Relaxed crystal structures

Ti2NbSi (P42/n), relaxed in PBEsol:
{"group": "P4_2/n", "origin": 2, "cell": {"a": 10.122, "c": 5.021}, "sites": [["Ti", "8g", 0.1664, 0.6491, 0.7101], ["Ti", "8g", 0.1073, 0.2715, 0.535], ["Nb", "8g", 0.0642, 0.5367, 0.24], ["Si", "8g", 0.0458, 0.2852, 0.0409]]}

Ti3NbIn2C2 (P3m1), relaxed in r2SCAN:
{"group": "P3m1", "cell": {"a": 3.13, "c": 14.293}, "sites": [["Ti", "1a", 0, 0, 0], ["Ti", "1a", 0, 0, 0.3391], ["Ti", "1b", "1/3", "2/3", 0.495], ["Nb", "1b", "1/3", "2/3", 0.8351], ["In", "1a", 0, 0, 0.6635], ["In", "1b", "1/3", "2/3", 0.1699], ["C", "1c", "2/3", "1/3", 0.4169], ["C", "1c", "2/3", "1/3", 0.9236]]}

TiNb2C2 (C2/m), relaxed in r2SCAN:
{"group": "C2/m", "cell": {"a": 5.358, "b": 9.378, "c": 5.346, "beta": 107.84}, "sites": [["Ti", "4i", 0.2726, 0, 0.2629], ["Nb", "8j", 0.2526, 0.339, 0.2577], ["C", "2b", 0, 0.5, 0], ["C", "2c", 0, 0, 0.5], ["C", "4h", 0, 0.6623, 0.5]]}

Ti2Ta2NbC5 (C2/m), relaxed in r2SCAN:
{"group": "I2/m", "cell": {"a": 6.976, "b": 4.424, "c": 6.981, "beta": 90.02}, "sites": [["Ti", "4i", 0.1986, 0, 0.3991], ["Ta", "4i", 0.5969, 0, 0.2013], ["Nb", "2a", 0, 0, 0], ["C", "2b", 0, 0.5, 0], ["C", "4i", 0.0998, 0, 0.695], ["C", "4i", 0.301, 0, 0.1024]]}
